Relaxed structures: F-43m ZnSe(110) on P63/mmc AgCoO2(10-10)

3 cells of ZnSe(110) on 2 of AgCoO2(10-10), with [001] along [1-210]; the film is strained by +2.2% and +1.1% in the plane and −0.9% along its normal. The learned potential PET-MAD placed the film on the substrate, for up to three pairs of terminations. DFT then relaxed up to 6 Å on each side of the interface, with the rest of the substrate held and the rest of the film rigid, and the same atoms of each slab alone.

The interface (36 Ag, 36 Co, 72 O, 30 Se and 30 Zn atoms), relaxed in r2SCAN+rVV10:
204
Lattice="5.7059 0 0 0 12.2422 0 0 0 56" pbc="T T F"
Ag 1.428 3.066 7.482
Ag 4.281 3.066 7.482
O 1.424 0.986 7.567
O 4.277 0.986 7.567
O 1.43 5.143 7.567
O 4.283 5.143 7.567
Co 2.851 0.126 8.359
Co 5.704 0.126 8.359
Co 0.004 6.002 8.359
Co 2.857 6.002 8.359
O 1.431 7.076 9.107
O 4.284 7.076 9.107
Ag 1.428 9.185 9.072
Ag 4.281 9.185 9.072
O 1.425 11.293 9.106
O 4.277 11.293 9.106
Ag 0.001 3.063 9.948
Ag 2.854 3.063 9.948
O 2.852 0.925 10.011
O 5.705 0.925 10.011
O 0.003 5.202 10.008
O 2.856 5.202 10.008
Co 1.428 6.153 10.798
Co 4.281 6.153 10.798
Co 1.425 12.213 10.799
Co 4.278 12.213 10.799
O 0.003 7.086 11.62
O 2.856 7.086 11.62
Ag 0.002 9.183 11.582
Ag 2.854 9.183 11.582
O 0.001 11.277 11.618
O 2.853 11.277 11.618
O 1.427 0.945 12.431
O 4.28 0.945 12.431
Ag 1.427 3.061 12.42
Ag 4.28 3.061 12.42
O 1.428 5.177 12.431
O 4.281 5.177 12.431
Co 0 0 13.257
Co 2.853 0 13.257
Co 0 6.121 13.257
Co 2.853 6.121 13.257
O 1.427 7.08 14.08
O 4.279 7.08 14.08
Ag 1.427 9.182 14.08
Ag 4.279 9.182 14.08
O 1.427 11.283 14.08
O 4.279 11.283 14.08
O 0 0.959 14.904
O 2.853 0.959 14.904
Ag 0 3.061 14.904
Ag 2.853 3.061 14.904
O 0 5.162 14.904
O 2.853 5.162 14.904
Co 1.427 0 15.728
Co 4.279 0 15.728
Co 1.427 6.121 15.728
Co 4.279 6.121 15.728
O 0 7.08 16.551
O 2.853 7.08 16.551
Ag 0 9.182 16.551
Ag 2.853 9.182 16.551
O 0 11.283 16.551
O 2.853 11.283 16.551
O 1.427 0.959 17.375
O 4.279 0.959 17.375
Ag 1.427 3.061 17.375
Ag 4.279 3.061 17.375
O 1.427 5.162 17.375
O 4.279 5.162 17.375
Co 0 0 18.198
Co 2.853 0 18.198
Co 0 6.121 18.198
Co 2.853 6.121 18.198
O 1.427 7.08 19.022
O 4.279 7.08 19.022
Ag 1.427 9.182 19.022
Ag 4.279 9.182 19.022
O 1.427 11.283 19.022
O 4.279 11.283 19.022
O 0 0.959 19.846
O 2.853 0.959 19.846
Ag 0 3.061 19.846
Ag 2.853 3.061 19.846
O 0 5.162 19.846
O 2.853 5.162 19.846
Co 1.427 0 20.669
Co 4.279 0 20.669
Co 1.427 6.121 20.669
Co 4.279 6.121 20.669
O 0 7.08 21.493
O 2.853 7.08 21.493
Ag 0 9.182 21.493
Ag 2.853 9.182 21.493
O 0 11.283 21.493
O 2.853 11.283 21.493
O 1.427 0.959 22.316
O 4.279 0.959 22.316
Ag 1.427 3.061 22.316
Ag 4.279 3.061 22.316
O 1.427 5.162 22.316
O 4.279 5.162 22.316
Co 0 0 23.14
Co 2.853 0 23.14
Co 0 6.121 23.14
Co 2.853 6.121 23.14
O 1.426 7.071 23.964
O 4.281 7.067 23.971
Ag 1.423 9.182 23.952
Ag 4.277 9.182 23.966
O 1.426 11.291 23.964
O 4.281 11.295 23.971
O 0.005 0.969 24.774
O 2.854 0.971 24.771
Ag 0.003 3.061 24.811
Ag 2.853 3.061 24.807
O 0.004 5.152 24.774
O 2.853 5.151 24.771
Co 1.425 0.026 25.597
Co 4.288 0.038 25.608
Co 1.424 6.095 25.598
Co 4.288 6.083 25.608
O 2.865 7.025 26.388
O 5.701 7.033 26.435
Ag 0.009 9.182 26.403
Ag 2.817 9.182 26.396
O 2.866 11.338 26.388
O 5.702 11.331 26.434
O 1.424 0.977 27.256
O 4.292 0.994 27.28
Ag 1.429 3.061 27.336
Ag 4.283 3.061 27.333
O 1.423 5.145 27.256
O 4.29 5.127 27.281
Co 2.83 6.166 27.999
Co 2.831 12.197 27.999
Co 0.027 -0.001 28.09
Co 0.026 6.122 28.09
Ag 4.22 9.181 28.714
O 1.48 7.088 28.761
O 4.23 7.08 28.816
O 1.481 11.275 28.761
O 4.232 11.283 28.815
Ag 1.437 9.182 28.854
Se 0.104 1.116 30.417
Se 0.105 5.004 30.418
Zn 4.484 7.05 30.779
Zn 4.483 11.313 30.778
Zn 4.584 3.06 30.967
Se 5.647 9.181 31.091
Zn 1.459 0.995 32.491
Zn 1.46 5.118 32.492
Se 2.84 3.056 32.582
Se 2.881 7.087 32.598
Se 2.881 11.269 32.598
Zn 1.609 9.177 32.767
Se 0.047 1.034 34.52
Se 0.047 5.074 34.521
Zn 4.333 3.054 34.567
Zn 4.356 7.11 34.567
Se 0.02 9.175 34.648
Zn 4.356 11.241 34.566
Zn 1.491 1.014 36.539
Se 2.891 3.054 36.538
Zn 1.491 5.094 36.539
Se 2.891 7.134 36.538
Zn 1.491 9.175 36.539
Se 2.891 11.215 36.538
Se 0.038 1.013 38.515
Zn 4.344 3.054 38.515
Se 0.038 5.094 38.515
Zn 4.344 7.135 38.515
Se 0.038 9.175 38.515
Zn 4.344 11.215 38.515
Zn 1.491 1.014 40.492
Se 2.891 3.054 40.492
Zn 1.491 5.094 40.492
Se 2.891 7.134 40.492
Zn 1.491 9.175 40.492
Se 2.891 11.215 40.492
Se 0.038 1.013 42.468
Zn 4.344 3.054 42.469
Se 0.038 5.094 42.468
Zn 4.344 7.135 42.469
Se 0.038 9.175 42.468
Zn 4.344 11.215 42.469
Zn 1.5 1.02 44.422
Zn 1.5 5.101 44.422
Zn 1.5 9.181 44.422
Se 2.906 3.059 44.457
Se 2.906 7.14 44.457
Se 2.906 11.221 44.457
Se 0.034 1.023 46.407
Se 0.034 5.104 46.407
Se 0.034 9.184 46.407
Zn 4.338 3.064 46.487
Zn 4.338 7.145 46.487
Zn 4.338 11.226 46.487
Zn 1.906 1.024 47.911
Zn 1.906 5.105 47.911
Zn 1.906 9.186 47.911
Se 3.003 3.064 48.521
Se 3.003 7.145 48.521
Se 3.003 11.226 48.521

The strained slab of F-43m ZnSe(110) alone (30 Se and 30 Zn atoms), relaxed in r2SCAN+rVV10:
60
Lattice="5.7059 0 0 0 12.2422 0 0 0 32" pbc="T T F"
Se 0.154 1.017 6.983
Se 0.155 5.098 6.982
Se 0.154 9.178 6.982
Zn 4.764 3.058 7.593
Zn 4.765 7.138 7.593
Zn 4.764 11.219 7.593
Zn 1.49 1.016 9.017
Zn 1.491 5.097 9.016
Zn 1.49 9.178 9.017
Se 2.892 3.055 9.098
Se 2.892 7.136 9.098
Se 2.893 11.217 9.098
Se 0.059 1.012 11.048
Se 0.059 5.092 11.047
Se 0.059 9.173 11.048
Zn 4.359 3.053 11.082
Zn 4.36 7.133 11.082
Zn 4.359 11.214 11.082
Zn 1.495 1.006 13.036
Se 2.895 3.046 13.036
Zn 1.495 5.087 13.036
Se 2.895 7.127 13.036
Zn 1.495 9.168 13.036
Se 2.895 11.208 13.036
Se 0.042 1.006 15.012
Zn 4.348 3.046 15.013
Se 0.042 5.087 15.012
Zn 4.348 7.127 15.013
Se 0.042 9.167 15.012
Zn 4.348 11.208 15.013
Zn 1.495 1.006 16.989
Se 2.895 3.046 16.989
Zn 1.495 5.087 16.989
Se 2.895 7.127 16.989
Zn 1.495 9.168 16.989
Se 2.895 11.208 16.989
Se 0.042 1.006 18.966
Zn 4.348 3.046 18.966
Se 0.042 5.087 18.966
Zn 4.348 7.127 18.966
Se 0.042 9.167 18.966
Zn 4.348 11.208 18.966
Zn 1.504 1.012 20.92
Zn 1.504 5.093 20.92
Zn 1.504 9.174 20.92
Se 2.909 3.052 20.954
Se 2.909 7.133 20.954
Se 2.909 11.213 20.954
Se 0.038 1.015 22.904
Se 0.038 5.096 22.904
Se 0.038 9.177 22.904
Zn 4.342 3.057 22.984
Zn 4.342 7.137 22.984
Zn 4.342 11.218 22.984
Zn 1.91 1.017 24.409
Zn 1.91 5.097 24.409
Zn 1.91 9.178 24.409
Se 3.007 3.057 25.018
Se 3.007 7.138 25.018
Se 3.007 11.218 25.018
